Relaxed structures from a DFT study of the reaction CH3* + H* → CH4(g) (recombinative desorption) at two neighbouring top atoms (N-CH3 and N-H) on otherwise H-covered GaN(000-1)

They can include metastable forms and reference structures, such as a clean host or a free molecule. Learned potentials proposed many of the starting structures, and made any amorphous part.

A slab (CGa48H29N51), relaxed in r2SCAN+rVV10 with the first 45 atoms held:
129
Lattice="11.0051 0 0 -5.5026 9.5307 0 0 0 27.5" pbc="T T F"
H 0.884 0.057 6
H 2.359 0.795 6
H 7.762 2.325 6
H 6.386 3.234 6
H 7.861 3.972 6
H 2.26 5.502 6
H 0.884 6.411 6
H 2.359 7.149 6
H -3.243 8.679 6
N 1.834 0 6.337
N 7.337 3.177 6.337
N 1.834 6.354 6.337
H 7.337 0 6.707
H -0.917 1.588 6.707
H 4.586 1.588 6.707
H 1.834 3.177 6.707
H -0.917 4.765 6.707
H 4.585 4.765 6.707
H -3.668 6.354 6.707
H -0.917 7.942 6.707
H 4.585 7.942 6.707
Ga 1.834 0 8.277
Ga 7.337 0 8.277
Ga -0.917 1.588 8.277
Ga 4.586 1.588 8.277
Ga 1.834 3.177 8.277
Ga 7.337 3.177 8.277
Ga -0.917 4.765 8.277
Ga 4.585 4.765 8.277
Ga -3.668 6.354 8.277
Ga 1.834 6.354 8.277
Ga -0.917 7.942 8.277
Ga 4.585 7.942 8.277
N 3.668 0 8.915
N 9.171 0 8.915
N 0.917 1.588 8.915
N 6.42 1.588 8.915
N -1.834 3.177 8.915
N 3.668 3.177 8.915
N 0.917 4.765 8.915
N 6.42 4.765 8.915
N -1.834 6.354 8.915
N 3.668 6.354 8.915
N -4.585 7.942 8.915
N 0.917 7.942 8.915
Ga 9.171 0 10.849
Ga 3.669 3.177 10.849
Ga -1.834 6.354 10.849
Ga 3.664 0 10.863
Ga 0.919 1.584 10.863
Ga 6.422 1.593 10.864
Ga 9.166 3.177 10.863
Ga 0.919 4.77 10.863
Ga 6.422 4.761 10.863
Ga 3.664 6.354 10.863
Ga -4.583 7.946 10.863
Ga 0.92 7.938 10.863
N 1.834 0 11.517
N 7.336 0 11.503
N -0.917 1.589 11.503
N 4.585 1.588 11.503
N 1.834 3.177 11.5
N 7.337 3.177 11.517
N -0.917 4.765 11.503
N 4.585 4.765 11.503
N -3.669 6.354 11.503
N 1.834 6.354 11.517
N -0.917 7.943 11.503
N 4.586 7.942 11.503
Ga 7.326 0 13.444
Ga -0.913 1.598 13.443
Ga 4.59 1.58 13.444
Ga 1.824 3.177 13.438
Ga -0.913 4.756 13.443
Ga 4.59 4.774 13.444
Ga 7.326 6.354 13.444
Ga 4.591 7.933 13.443
Ga -0.912 7.951 13.444
Ga 1.835 0 13.466
Ga 7.337 3.177 13.467
Ga 1.835 6.354 13.466
N 3.677 0 14.101
N 9.171 0 14.094
N 0.914 1.597 14.097
N 6.415 1.582 14.1
N -1.826 3.177 14.102
N 3.666 3.177 14.094
N 0.914 4.757 14.097
N 6.415 4.772 14.1
N -1.834 6.354 14.094
N 3.677 6.354 14.101
N 0.913 7.949 14.1
N 6.416 7.936 14.1
Ga 9.172 0.001 16.009
Ga 0.958 1.532 16.049
Ga 3.656 3.177 16.01
Ga 0.959 4.822 16.049
Ga -1.833 6.353 16.009
Ga 3.593 0.001 16.057
Ga 6.455 1.655 16.055
Ga 9.095 3.177 16.058
Ga 6.455 4.7 16.055
Ga 3.593 6.353 16.057
Ga 0.956 7.874 16.056
Ga -4.547 8.011 16.056
N 7.334 0 16.637
N -0.913 1.591 16.637
N 4.584 1.589 16.639
N -0.913 4.763 16.637
N 4.584 4.764 16.638
N 7.334 6.354 16.637
N -0.916 7.944 16.638
N 4.587 7.941 16.638
N 1.833 0.005 16.692
N 1.831 3.177 16.689
N 7.336 3.177 16.695
N 1.833 6.349 16.692
H 7.356 0 17.656
H 4.581 1.609 17.658
H 10.082 1.568 17.657
H 4.581 4.745 17.658
H -0.924 4.786 17.657
H -3.649 6.353 17.656
H -0.926 7.924 17.657
H 4.576 7.96 17.657
C 1.839 3.175 18.171
H 2.319 2.273 18.565
H 0.818 3.192 18.573
H 2.349 4.059 18.568

A slab (Ga48H25N51), relaxed in r2SCAN+rVV10 with the first 45 atoms held:
124
Lattice="11.0051 0 0 -5.5026 9.5307 0 0 0 27.5" pbc="T T F"
H 0.884 0.057 6
H 2.359 0.795 6
H 7.762 2.325 6
H 6.386 3.234 6
H 7.861 3.972 6
H 2.26 5.502 6
H 0.884 6.411 6
H 2.359 7.149 6
H -3.243 8.679 6
N 1.834 0 6.337
N 7.337 3.177 6.337
N 1.834 6.354 6.337
H 7.337 0 6.707
H -0.917 1.588 6.707
H 4.586 1.588 6.707
H 1.834 3.177 6.707
H -0.917 4.765 6.707
H 4.585 4.765 6.707
H -3.668 6.354 6.707
H -0.917 7.942 6.707
H 4.585 7.942 6.707
Ga 1.834 0 8.277
Ga 7.337 0 8.277
Ga -0.917 1.588 8.277
Ga 4.586 1.588 8.277
Ga 1.834 3.177 8.277
Ga 7.337 3.177 8.277
Ga -0.917 4.765 8.277
Ga 4.585 4.765 8.277
Ga -3.668 6.354 8.277
Ga 1.834 6.354 8.277
Ga -0.917 7.942 8.277
Ga 4.585 7.942 8.277
N 3.668 0 8.915
N 9.171 0 8.915
N 0.917 1.588 8.915
N 6.42 1.588 8.915
N -1.834 3.177 8.915
N 3.668 3.177 8.915
N 0.917 4.765 8.915
N 6.42 4.765 8.915
N -1.834 6.354 8.915
N 3.668 6.354 8.915
N -4.585 7.942 8.915
N 0.917 7.942 8.915
Ga 3.665 0 10.864
Ga 9.172 0 10.854
Ga 0.918 1.586 10.871
Ga 6.423 1.593 10.862
Ga 3.668 3.177 10.854
Ga 9.166 3.175 10.87
Ga 0.921 4.769 10.87
Ga 6.422 4.762 10.862
Ga -1.835 6.355 10.85
Ga 3.663 6.353 10.862
Ga -4.584 7.946 10.864
Ga 0.919 7.938 10.862
N 1.834 0.001 11.516
N 7.335 0 11.492
N -0.915 1.589 11.512
N 4.587 1.587 11.492
N 1.833 3.176 11.512
N 7.336 3.178 11.512
N -0.916 4.764 11.502
N 4.586 4.767 11.492
N -3.667 6.354 11.496
N 1.834 6.355 11.512
N -0.918 7.941 11.496
N 4.586 7.94 11.492
Ga 7.328 0.001 13.437
Ga 4.593 1.584 13.436
Ga 4.59 4.774 13.436
Ga 7.331 6.352 13.438
Ga -0.912 7.947 13.438
Ga 4.586 7.934 13.436
Ga 10.08 1.59 13.48
Ga 1.838 3.185 13.48
Ga 7.33 3.18 13.469
Ga -0.914 4.762 13.453
Ga 1.835 6.362 13.469
Ga -3.662 9.521 13.477
N 3.684 0 14.082
N 0.919 1.585 14.077
N 6.417 1.58 14.086
N -1.84 3.187 14.083
N 3.692 3.178 14.068
N 0.912 4.776 14.083
N 6.414 4.78 14.084
N -1.837 6.359 14.091
N 3.677 6.352 14.086
N 6.413 7.929 14.083
N 0.908 7.954 14.084
N 3.657 9.512 14.068
Ga 3.612 0.009 16.037
Ga 9.193 0.037 16.02
Ga 6.452 1.646 16.044
Ga 3.626 3.177 16.019
Ga 6.443 4.716 16.038
Ga -1.83 6.348 16.013
Ga 3.603 6.355 16.044
Ga 0.949 7.899 16.038
Ga -4.565 7.995 16.038
Ga 9.137 3.139 16.096
Ga 0.968 4.778 16.096
Ga 0.925 1.577 16.162
N -0.917 1.588 16.526
N 1.836 3.177 16.525
N 7.334 0.003 16.622
N 4.591 1.59 16.623
N 7.333 3.188 16.624
N -0.919 4.77 16.637
N 4.585 4.769 16.622
N 1.827 6.364 16.625
N 7.332 6.357 16.626
N -0.917 7.949 16.626
N 4.582 7.938 16.623
N -3.663 9.522 16.604
H 7.363 0.011 17.641
H 4.567 1.609 17.642
H 4.564 4.747 17.641
H -3.663 6.354 17.646
H -0.92 7.938 17.646
H 4.578 7.969 17.642
H -0.918 4.769 17.656

A slab (Ga48H25N51, net moment 2 μB), relaxed in r2SCAN+rVV10 with the first 45 atoms held:
124
Lattice="11.0051 0 0 -5.5026 9.5307 0 0 0 27.5" pbc="T T F"
H 0.884 0.057 6
H 2.359 0.795 6
H 7.762 2.325 6
H 6.386 3.234 6
H 7.861 3.972 6
H 2.26 5.502 6
H 0.884 6.411 6
H 2.359 7.149 6
H -3.243 8.679 6
N 1.834 0 6.337
N 7.337 3.177 6.337
N 1.834 6.354 6.337
H 7.337 0 6.707
H -0.917 1.588 6.707
H 4.586 1.588 6.707
H 1.834 3.177 6.707
H -0.917 4.765 6.707
H 4.585 4.765 6.707
H -3.668 6.354 6.707
H -0.917 7.942 6.707
H 4.585 7.942 6.707
Ga 1.834 0 8.277
Ga 7.337 0 8.277
Ga -0.917 1.588 8.277
Ga 4.586 1.588 8.277
Ga 1.834 3.177 8.277
Ga 7.337 3.177 8.277
Ga -0.917 4.765 8.277
Ga 4.585 4.765 8.277
Ga -3.668 6.354 8.277
Ga 1.834 6.354 8.277
Ga -0.917 7.942 8.277
Ga 4.585 7.942 8.277
N 3.668 0 8.915
N 9.171 0 8.915
N 0.917 1.588 8.915
N 6.42 1.588 8.915
N -1.834 3.177 8.915
N 3.668 3.177 8.915
N 0.917 4.765 8.915
N 6.42 4.765 8.915
N -1.834 6.354 8.915
N 3.668 6.354 8.915
N -4.585 7.942 8.915
N 0.917 7.942 8.915
Ga -1.835 6.354 10.849
Ga 3.664 0 10.862
Ga 9.171 0 10.85
Ga 0.919 1.585 10.866
Ga 6.422 1.593 10.862
Ga 3.668 3.177 10.85
Ga 9.166 3.176 10.865
Ga 0.92 4.769 10.865
Ga 6.423 4.762 10.862
Ga 3.663 6.354 10.862
Ga -4.583 7.946 10.862
Ga 0.919 7.938 10.862
N 1.835 -0.001 11.516
N 7.335 0 11.5
N -0.918 1.589 11.507
N 4.586 1.587 11.5
N 1.834 3.178 11.507
N 7.336 3.177 11.517
N -0.917 4.766 11.503
N 4.586 4.767 11.5
N -3.668 6.354 11.503
N 1.834 6.354 11.517
N -0.917 7.942 11.503
N 4.586 7.941 11.5
Ga 7.321 -0.001 13.439
Ga 4.594 1.576 13.44
Ga -0.915 4.761 13.443
Ga 4.594 4.779 13.439
Ga 7.327 6.354 13.444
Ga 4.592 7.928 13.44
Ga -0.912 7.95 13.444
Ga -0.917 1.596 13.453
Ga 1.827 3.181 13.453
Ga 7.332 3.178 13.468
Ga 1.836 6.359 13.468
Ga -3.664 9.523 13.467
N 3.679 0 14.1
N 0.917 1.588 14.09
N 6.417 1.581 14.101
N -1.831 3.184 14.096
N 3.682 3.178 14.081
N 0.909 4.766 14.096
N 6.415 4.775 14.101
N -1.836 6.356 14.097
N 3.676 6.352 14.101
N 6.415 7.933 14.1
N 0.911 7.951 14.101
N 3.661 9.52 14.081
Ga 3.689 3.179 16.007
Ga -1.839 6.361 16.015
Ga 3.656 9.514 16.007
Ga 3.599 0.003 16.057
Ga 0.965 1.505 16.087
Ga 6.461 1.654 16.059
Ga 9.087 3.195 16.071
Ga 6.455 4.707 16.058
Ga 0.943 4.848 16.071
Ga 3.59 6.351 16.059
Ga 0.95 7.883 16.057
Ga -4.553 8.004 16.057
N -0.918 1.593 16.447
N 1.83 3.181 16.448
N 7.331 0.001 16.641
N 4.591 1.587 16.639
N -0.923 4.775 16.648
N 4.587 4.771 16.641
N 7.332 6.356 16.64
N -0.916 7.947 16.64
N 4.584 7.937 16.639
N 7.329 3.183 16.693
N 1.833 6.365 16.693
N -3.659 9.514 16.697
H 7.359 0.002 17.661
H 4.575 1.609 17.658
H 4.572 4.747 17.66
H -0.93 4.788 17.668
H -3.654 6.357 17.66
H -0.927 7.931 17.66
H 4.573 7.962 17.658
